Relaxed structures from a DFT study of CH2C(CH2)CO adsorbed on Ru(0001)

They can include metastable forms and reference structures, such as a clean host or a free molecule. Learned potentials proposed many of the starting structures, and made any amorphous part.

A slab (C4H4ORu64), relaxed in rev-vdW-DF2 with the first 32 atoms held:
73
Lattice="10.8425 0 0 -5.4212 9.3898 0 0 0 22.5" pbc="T T F"
Ru 0 1.565 6
Ru 2.711 1.565 6
Ru 5.421 1.565 6
Ru 8.132 1.565 6
Ru -1.355 3.912 6
Ru 1.355 3.912 6
Ru 4.066 3.912 6
Ru 6.777 3.912 6
Ru -2.711 6.26 6
Ru 0 6.26 6
Ru 2.711 6.26 6
Ru 5.421 6.26 6
Ru -4.066 8.607 6
Ru -1.355 8.607 6
Ru 1.355 8.607 6
Ru 4.066 8.607 6
Ru 1.355 0.783 8.138
Ru 4.066 0.783 8.138
Ru 6.777 0.783 8.138
Ru 9.487 0.783 8.138
Ru 0 3.13 8.138
Ru 2.711 3.13 8.138
Ru 5.421 3.13 8.138
Ru 8.132 3.13 8.138
Ru -1.355 5.477 8.138
Ru 1.355 5.477 8.138
Ru 4.066 5.477 8.138
Ru 6.777 5.477 8.138
Ru -2.711 7.825 8.138
Ru 0 7.825 8.138
Ru 2.711 7.825 8.138
Ru 5.421 7.825 8.138
Ru -4.062 8.592 10.249
Ru 0.009 1.56 10.255
Ru 2.718 1.565 10.257
Ru 5.431 1.561 10.269
Ru 8.143 1.56 10.271
Ru -1.349 3.908 10.26
Ru 1.366 3.9 10.27
Ru 4.079 3.914 10.256
Ru 6.784 3.909 10.277
Ru -2.697 6.255 10.276
Ru 0.006 6.257 10.266
Ru 2.72 6.258 10.272
Ru 5.427 6.253 10.278
Ru -1.349 8.607 10.27
Ru 1.361 8.608 10.264
Ru 4.07 8.61 10.273
Ru 4.072 0.765 12.33
Ru 6.768 0.783 12.33
Ru 5.434 3.124 12.322
Ru 8.095 3.141 12.323
Ru -1.371 5.49 12.326
Ru 1.378 5.527 12.313
Ru 4.076 5.489 12.325
Ru 6.791 5.472 12.331
Ru -2.708 7.837 12.326
Ru 0.001 7.833 12.332
Ru 2.7 7.815 12.326
Ru 5.415 7.783 12.323
Ru 1.402 0.731 12.365
Ru 9.479 0.757 12.374
Ru 2.715 3.143 12.378
Ru 0.006 3.213 12.44
C 0.366 1.411 13.978
O 10.096 0.876 14.378
C 0.812 2.737 14.465
C 2.245 3.049 14.497
C -0.23 3.691 14.642
H 2.869 2.237 14.894
H -1.215 3.328 14.942
H 2.47 4.006 14.987
H 0.026 4.697 14.984

A slab (C4H4ORu64), relaxed in rev-vdW-DF2 with the first 32 atoms held:
73
Lattice="10.8425 0 0 -5.4212 9.3898 0 0 0 22.5" pbc="T T F"
Ru 0 1.565 6
Ru 2.711 1.565 6
Ru 5.421 1.565 6
Ru 8.132 1.565 6
Ru -1.355 3.912 6
Ru 1.355 3.912 6
Ru 4.066 3.912 6
Ru 6.777 3.912 6
Ru -2.711 6.26 6
Ru 0 6.26 6
Ru 2.711 6.26 6
Ru 5.421 6.26 6
Ru -4.066 8.607 6
Ru -1.355 8.607 6
Ru 1.355 8.607 6
Ru 4.066 8.607 6
Ru 1.355 0.783 8.138
Ru 4.066 0.783 8.138
Ru 6.777 0.783 8.138
Ru 9.487 0.783 8.138
Ru 0 3.13 8.138
Ru 2.711 3.13 8.138
Ru 5.421 3.13 8.138
Ru 8.132 3.13 8.138
Ru -1.355 5.477 8.138
Ru 1.355 5.477 8.138
Ru 4.066 5.477 8.138
Ru 6.777 5.477 8.138
Ru -2.711 7.825 8.138
Ru 0 7.825 8.138
Ru 2.711 7.825 8.138
Ru 5.421 7.825 8.138
Ru 1.356 3.911 10.244
Ru 0.008 6.253 10.245
Ru 0.006 1.561 10.269
Ru 2.718 1.559 10.271
Ru 5.427 1.561 10.27
Ru 8.138 1.562 10.267
Ru -1.346 3.91 10.254
Ru 4.069 3.908 10.272
Ru 6.783 3.907 10.268
Ru -2.705 6.256 10.269
Ru 2.713 6.255 10.269
Ru 5.429 6.253 10.28
Ru -4.058 8.605 10.281
Ru -1.349 8.605 10.27
Ru 1.359 8.6 10.271
Ru 4.071 8.605 10.278
Ru 1.371 0.765 12.328
Ru 4.068 0.782 12.335
Ru 6.78 0.782 12.335
Ru 9.479 0.766 12.326
Ru 2.743 3.119 12.323
Ru 5.424 3.127 12.335
Ru 8.103 3.108 12.319
Ru 4.093 5.468 12.332
Ru 6.764 5.472 12.326
Ru -2.715 7.842 12.327
Ru 2.723 7.848 12.332
Ru 5.431 7.824 12.33
Ru 0.01 7.854 12.325
Ru 0.002 3.1 12.369
Ru -1.377 5.487 12.37
Ru 1.409 5.504 12.39
C -0.017 4.683 14.444
C 1.288 5.44 14.398
C 0.045 3.245 14.529
C -1.233 5.45 14.531
H 0.988 2.829 14.903
H -1.126 6.474 14.907
H -0.843 2.766 14.96
H -2.091 4.917 14.958
O 1.943 5.824 15.337

A slab (C4H4ORu64), relaxed in rev-vdW-DF2 with the first 32 atoms held:
73
Lattice="10.8425 0 0 -5.4212 9.3898 0 0 0 22.5" pbc="T T F"
Ru 0 1.565 6
Ru 2.711 1.565 6
Ru 5.421 1.565 6
Ru 8.132 1.565 6
Ru -1.355 3.912 6
Ru 1.355 3.912 6
Ru 4.066 3.912 6
Ru 6.777 3.912 6
Ru -2.711 6.26 6
Ru 0 6.26 6
Ru 2.711 6.26 6
Ru 5.421 6.26 6
Ru -4.066 8.607 6
Ru -1.355 8.607 6
Ru 1.355 8.607 6
Ru 4.066 8.607 6
Ru 1.355 0.783 8.138
Ru 4.066 0.783 8.138
Ru 6.777 0.783 8.138
Ru 9.487 0.783 8.138
Ru 0 3.13 8.138
Ru 2.711 3.13 8.138
Ru 5.421 3.13 8.138
Ru 8.132 3.13 8.138
Ru -1.355 5.477 8.138
Ru 1.355 5.477 8.138
Ru 4.066 5.477 8.138
Ru 6.777 5.477 8.138
Ru -2.711 7.825 8.138
Ru 0 7.825 8.138
Ru 2.711 7.825 8.138
Ru 5.421 7.825 8.138
Ru 8.152 1.574 10.221
Ru 0.009 1.553 10.276
Ru 2.709 1.56 10.256
Ru 5.44 1.561 10.257
Ru -1.349 3.911 10.275
Ru 1.355 3.914 10.277
Ru 4.079 3.898 10.264
Ru 6.776 3.904 10.265
Ru 0 6.247 10.27
Ru -2.706 6.254 10.278
Ru 2.713 6.257 10.272
Ru 5.425 6.251 10.264
Ru -4.059 8.602 10.269
Ru -1.354 8.606 10.282
Ru 1.359 8.608 10.267
Ru 4.064 8.602 10.275
Ru 1.331 0.789 12.328
Ru 9.463 0.777 12.322
Ru -0.008 3.117 12.331
Ru 8.139 3.117 12.32
Ru 2.678 3.161 12.315
Ru -1.373 5.454 12.33
Ru 1.359 5.454 12.323
Ru 4.061 5.479 12.328
Ru 6.768 5.475 12.329
Ru -2.745 7.775 12.328
Ru 2.748 7.807 12.331
Ru 5.419 7.813 12.332
Ru 6.818 0.742 12.368
Ru 3.981 0.781 12.433
Ru 5.403 3.127 12.395
Ru 0.008 7.793 12.365
C 5.739 0.187 14.002
O 0.236 8.348 14.396
C 4.774 1.216 14.455
C 5.196 2.623 14.496
C 3.435 0.759 14.627
H 6.204 2.769 14.907
H -2.138 9.109 14.927
H 2.675 1.464 14.975
H 4.465 3.28 14.987

A slab (C4H4ORu64), relaxed in rev-vdW-DF2 with the first 32 atoms held:
73
Lattice="10.8425 0 0 -5.4212 9.3898 0 0 0 22.5" pbc="T T F"
Ru 0 1.565 6
Ru 2.711 1.565 6
Ru 5.421 1.565 6
Ru 8.132 1.565 6
Ru -1.355 3.912 6
Ru 1.355 3.912 6
Ru 4.066 3.912 6
Ru 6.777 3.912 6
Ru -2.711 6.26 6
Ru 0 6.26 6
Ru 2.711 6.26 6
Ru 5.421 6.26 6
Ru -4.066 8.607 6
Ru -1.355 8.607 6
Ru 1.355 8.607 6
Ru 4.066 8.607 6
Ru 1.355 0.783 8.138
Ru 4.066 0.783 8.138
Ru 6.777 0.783 8.138
Ru 9.487 0.783 8.138
Ru 0 3.13 8.138
Ru 2.711 3.13 8.138
Ru 5.421 3.13 8.138
Ru 8.132 3.13 8.138
Ru -1.355 5.477 8.138
Ru 1.355 5.477 8.138
Ru 4.066 5.477 8.138
Ru 6.777 5.477 8.138
Ru -2.711 7.825 8.138
Ru 0 7.825 8.138
Ru 2.711 7.825 8.138
Ru 5.421 7.825 8.138
Ru 0.012 6.253 10.247
Ru 0.006 1.558 10.271
Ru 2.721 1.562 10.284
Ru 5.427 1.563 10.264
Ru 8.136 1.563 10.281
Ru -1.352 3.914 10.267
Ru 1.363 3.908 10.25
Ru 4.069 3.911 10.266
Ru 6.781 3.909 10.264
Ru -2.708 6.252 10.26
Ru 2.718 6.256 10.25
Ru 5.429 6.253 10.284
Ru -4.065 8.607 10.274
Ru -1.347 8.609 10.26
Ru 1.356 8.603 10.267
Ru 4.075 8.606 10.271
Ru 1.362 0.782 12.334
Ru 4.059 0.796 12.329
Ru 6.791 0.798 12.329
Ru 9.487 0.783 12.329
Ru 0.003 3.097 12.32
Ru 2.722 3.115 12.332
Ru 5.421 3.13 12.337
Ru 8.126 3.11 12.329
Ru 4.085 5.475 12.332
Ru 6.761 5.477 12.329
Ru -2.742 7.843 12.313
Ru 2.741 7.839 12.32
Ru 5.425 7.819 12.334
Ru -1.37 5.468 12.372
Ru 1.38 5.463 12.39
Ru 0.001 7.843 12.372
C 1.251 5.538 14.4
C -1.269 5.518 14.541
C -0.056 6.293 14.457
C 0.008 7.73 14.541
H -1.155 4.497 14.92
H 0.95 8.142 14.92
H -2.133 6.045 14.961
H -0.881 8.215 14.961
O 1.912 5.158 15.336
